Relaxed structures from a DFT study of the etch step (*N)3Si(OH) + H2O(g) → (*N)2Si(OH)2 + *NH (H2O breaking the Si-N back bond, with a neighbouring group of the surface as the proton's relay) on amorphous Si3N4 with 4.3 NH2 and 4.3 NH per nm²

They can include metastable forms, forms that only their symmetry keeps from distorting, and reference structures, such as a clean host or a free molecule. Many lattices were held, and may come from another functional. Learned potentials proposed many of the starting structures, and made any amorphous part.

A slab (29 H, 45 N, 2 O and 31 Si atoms), relaxed in r2SCAN+rVV10 with the first 39 atoms held:
107
Lattice="10.7284 0 0 0.5929 10.8538 0 0 0 22.5" pbc="T T F"
H 2.188 4.547 6
H 5.754 2.33 6.18
H 10.494 4.261 6.169
H 3.997 7.335 6.398
H 6.981 8.052 6.418
H 3.483 2.948 6.589
H 6.258 10.457 6.727
H 5.228 4.859 6.786
Si 1.007 4.577 6.898
H 1.956 8.568 7.009
H 10.335 1.802 7.179
N 3.734 6.919 7.282
Si 5.192 1.868 7.478
N 3.711 2.662 7.536
N 8.811 6.255 7.483
H 2.967 10.382 7.474
N 5.474 0.144 7.553
H 8.732 0.884 7.606
H 11.187 8.916 7.608
N 0.959 6.191 7.706
Si 7.428 7.49 7.714
N 8.138 0.096 7.828
Si 4.791 5.75 7.882
Si 2.231 7.385 7.867
N 10.335 8.554 8.019
N 1.193 3.546 8.275
Si 10.277 6.88 8.401
N 3.258 10.443 8.433
Si 10.619 2.415 8.501
N 6.178 6.616 8.522
Si 6.697 0.455 8.707
N 6.376 2.136 8.839
Si 2.889 3.427 8.774
Si 9.291 9.658 8.783
Si 8.696 4.95 8.914
N 7.897 8.588 8.904
N 9.094 3.269 8.985
N 3.942 4.813 9.137
N 2.371 7.853 9.543
Si 2.256 0.787 9.62
N 0.539 1.143 9.562
Si 3.493 9.257 9.628
Si 7.485 3.029 9.842
N 9.81 5.974 9.78
N 7.281 4.743 9.899
N 3.043 2.268 10.014
N 4.991 8.628 10.003
Si 6.65 8.922 10.045
Si 6.453 6.214 10.219
N 7.114 10.531 10.345
N 9.654 10.528 10.317
Si 3.98 5.107 10.814
N 3.424 10.551 10.807
Si 10.532 0.276 10.907
H 0.27 3.672 10.987
Si 1.995 7.082 11.136
N 7.063 7.602 11.105
N 5.054 6.295 11.259
N 7.731 2.404 11.445
N 2.407 5.383 11.433
Si 10.056 5.731 11.443
N 4.739 3.766 11.499
Si 8.438 10.33 11.513
Si 3.711 2.455 11.596
N 10.285 4.031 11.615
Si 4.722 7.959 11.625
N 0.966 9.695 11.62
N 0.403 7.049 11.736
N 4.758 1.244 12.192
N 3.054 8.029 12.164
N 10.523 1.403 12.258
Si 9.341 2.732 12.254
Si 4.371 10.712 12.265
H 5.153 4.023 12.39
Si 10.66 8.56 12.42
N 8.984 8.861 12.376
Si 6.434 1.735 12.545
N 8.775 6.034 12.535
Si 7.953 7.505 12.549
N 5.263 9.291 12.605
N 2.393 2.793 12.702
N 7.397 0.37 12.907
Si 2.138 9.41 12.852
Si 2.282 4.512 12.969
Si 1.309 1.519 13.22
H 8.601 5.31 13.227
N 2.333 0.046 13.302
H 5.812 9.144 13.446
H 7.916 10.671 13.749
N 6.169 2.766 13.888
N 8.934 3.234 13.862
O 1.019 4.934 13.922
O 3.625 4.906 13.878
N 0.881 8.788 13.879
N 7.046 7.629 14.03
H 6.782 3.538 14.103
H 3.648 5.85 14.075
H 5.227 2.914 14.222
H 6.443 6.84 14.242
H 8.416 2.557 14.411
H 9.774 3.463 14.38
H 0.85 4.194 14.532
H 1.019 8.035 14.541
N 0.814 2.015 14.815
H 7.631 7.798 14.841
H 10.754 1.488 15.176
H 1.573 1.92 15.483

A slab (29 H, 45 N, 2 O and 31 Si atoms), relaxed in r2SCAN+rVV10 with the first 39 atoms held:
107
Lattice="10.7284 0 0 0.5929 10.8538 0 0 0 22.5" pbc="T T F"
H 2.188 4.547 6
H 5.754 2.33 6.18
H 10.494 4.261 6.169
H 3.997 7.335 6.398
H 6.981 8.052 6.418
H 3.483 2.948 6.589
H 6.258 10.457 6.727
H 5.228 4.859 6.786
Si 1.007 4.577 6.898
H 1.956 8.568 7.009
H 10.335 1.802 7.179
N 3.734 6.919 7.282
Si 5.192 1.868 7.478
N 3.711 2.662 7.536
N 8.811 6.255 7.483
H 2.967 10.382 7.474
N 5.474 0.144 7.553
H 8.732 0.884 7.606
H 11.187 8.916 7.608
N 0.959 6.191 7.706
Si 7.428 7.49 7.714
N 8.138 0.096 7.828
Si 4.791 5.75 7.882
Si 2.231 7.385 7.867
N 10.335 8.554 8.019
N 1.193 3.546 8.275
Si 10.277 6.88 8.401
N 3.258 10.443 8.433
Si 10.619 2.415 8.501
N 6.178 6.616 8.522
Si 6.697 0.455 8.707
N 6.376 2.136 8.839
Si 2.889 3.427 8.774
Si 9.291 9.658 8.783
Si 8.696 4.95 8.914
N 7.897 8.588 8.904
N 9.094 3.269 8.985
N 3.942 4.813 9.137
N 2.371 7.853 9.543
Si 2.257 0.789 9.622
N 0.538 1.139 9.557
Si 3.498 9.258 9.627
Si 7.487 3.027 9.846
N 9.809 5.981 9.777
N 7.286 4.744 9.906
N 3.036 2.274 10.025
N 4.992 8.623 10.004
Si 6.651 8.919 10.049
Si 6.453 6.214 10.217
N 7.111 10.53 10.345
N 9.651 10.524 10.317
Si 3.981 5.106 10.817
N 3.432 10.551 10.802
Si 10.53 0.274 10.905
H 0.282 3.684 10.987
Si 2.002 7.078 11.139
N 7.078 7.593 11.1
N 5.057 6.295 11.258
N 2.415 5.382 11.435
Si 10.043 5.73 11.427
N 7.737 2.408 11.45
N 4.721 3.769 11.521
Si 8.433 10.334 11.515
Si 3.687 2.462 11.621
N 10.297 4.038 11.619
Si 4.716 7.957 11.627
N 0.967 9.683 11.606
N 0.407 7.031 11.772
N 4.75 1.256 12.208
N 3.052 8.03 12.164
N 10.519 1.394 12.254
Si 9.353 2.732 12.265
Si 4.376 10.713 12.262
H 5.147 4.026 12.407
Si 10.656 8.569 12.423
N 8.982 8.86 12.379
Si 6.434 1.744 12.553
N 8.806 6.044 12.567
Si 7.951 7.504 12.553
N 5.274 9.291 12.594
N 2.356 2.803 12.724
Si 2.143 9.415 12.844
N 7.389 0.37 12.907
Si 2.278 4.523 12.993
Si 1.294 1.508 13.249
H 8.555 5.276 13.187
N 2.342 0.039 13.291
H 5.801 9.144 13.449
H 0.562 5.802 13.54
H 7.912 10.675 13.752
N 6.193 2.783 13.889
N 8.99 3.273 13.867
O 3.624 4.848 13.923
O 1.068 5.081 13.941
N 0.877 8.814 13.875
N 7.023 7.613 14.021
H 6.84 3.523 14.118
H 5.264 2.943 14.25
H 6.363 6.857 14.178
H 9.87 3.498 14.333
H 3.543 5.708 14.347
H 8.514 2.596 14.453
H 1.004 8.126 14.605
N 0.754 1.897 14.829
H 7.597 7.702 14.853
H 10.782 1.269 15.204
H 1.491 2.014 15.514

A slab (29 H, 45 N, 2 O and 31 Si atoms), relaxed in r2SCAN+rVV10 with the first 39 atoms held:
107
Lattice="10.7284 0 0 0.5929 10.8538 0 0 0 22.5" pbc="T T F"
H 2.188 4.547 6
H 5.754 2.33 6.18
H 10.494 4.26 6.169
H 3.997 7.335 6.398
H 6.981 8.052 6.418
H 3.483 2.948 6.589
H 6.258 10.457 6.727
H 5.228 4.858 6.786
Si 1.007 4.578 6.898
H 1.956 8.568 7.009
H 10.335 1.802 7.178
N 3.734 6.919 7.282
Si 5.192 1.868 7.478
N 3.711 2.662 7.536
N 8.811 6.255 7.483
H 2.967 10.382 7.474
N 5.474 0.144 7.553
H 8.732 0.884 7.606
H 11.187 8.916 7.608
N 0.959 6.191 7.706
Si 7.428 7.49 7.714
N 8.138 0.096 7.828
Si 4.791 5.75 7.882
Si 2.231 7.385 7.867
N 10.335 8.554 8.019
N 1.193 3.546 8.276
Si 10.277 6.88 8.401
N 3.258 10.443 8.433
Si 10.619 2.415 8.501
N 6.178 6.616 8.522
Si 6.696 0.455 8.708
N 6.376 2.136 8.84
Si 2.89 3.427 8.774
Si 9.291 9.658 8.783
Si 8.696 4.95 8.914
N 7.897 8.588 8.904
N 9.094 3.269 8.985
N 3.942 4.813 9.137
N 2.371 7.853 9.543
Si 2.251 0.791 9.616
N 0.534 1.147 9.562
Si 3.483 9.259 9.635
Si 7.483 3.031 9.849
N 9.802 5.982 9.781
N 7.282 4.75 9.906
N 3.035 2.274 10.021
N 4.987 8.64 9.99
Si 6.636 8.935 10.014
Si 6.432 6.214 10.221
N 7.112 10.534 10.341
N 9.656 10.526 10.305
Si 3.967 5.089 10.815
N 3.405 10.558 10.805
Si 10.53 0.274 10.906
H 0.242 3.687 10.927
Si 2.027 7.09 11.142
N 5.031 6.282 11.241
N 6.964 7.65 11.15
N 2.402 5.377 11.433
Si 10.07 5.745 11.444
N 7.725 2.407 11.454
N 4.711 3.756 11.531
Si 8.444 10.299 11.494
Si 3.675 2.448 11.621
N 10.304 4.041 11.607
Si 4.804 7.964 11.634
N 0.967 9.689 11.614
N 0.427 7.052 11.72
N 4.732 1.233 12.202
N 3.1 8.048 12.162
N 10.492 1.391 12.258
Si 9.348 2.746 12.255
N 8.983 8.825 12.32
Si 4.326 10.708 12.277
H 5.127 4.017 12.42
Si 10.659 8.548 12.401
Si 6.418 1.719 12.537
N 8.798 6.051 12.547
Si 7.925 7.488 12.569
N 2.34 2.781 12.718
N 5.237 9.3 12.699
H 6.202 9.602 12.821
N 7.293 0.28 12.874
Si 2.134 9.396 12.854
Si 2.217 4.503 12.965
H 8.534 5.266 13.139
N 2.311 0.032 13.306
Si 1.268 1.495 13.251
H 3.844 5.805 13.799
H 8.114 10.78 13.791
N 6.207 2.737 13.895
N 8.983 3.297 13.85
O 0.911 4.933 13.868
O 3.498 4.916 13.946
N 0.864 8.784 13.869
N 6.978 7.408 13.994
H 6.8 3.536 14.065
H 6.27 8.084 14.236
H 5.282 2.852 14.284
H 9.857 3.553 14.308
H 8.488 2.652 14.455
H 0.987 8.055 14.558
N 0.734 1.862 14.845
H 1.203 5.171 14.754
H 7.411 7.005 14.813
H 10.703 1.271 15.164
H 1.475 1.822 15.535
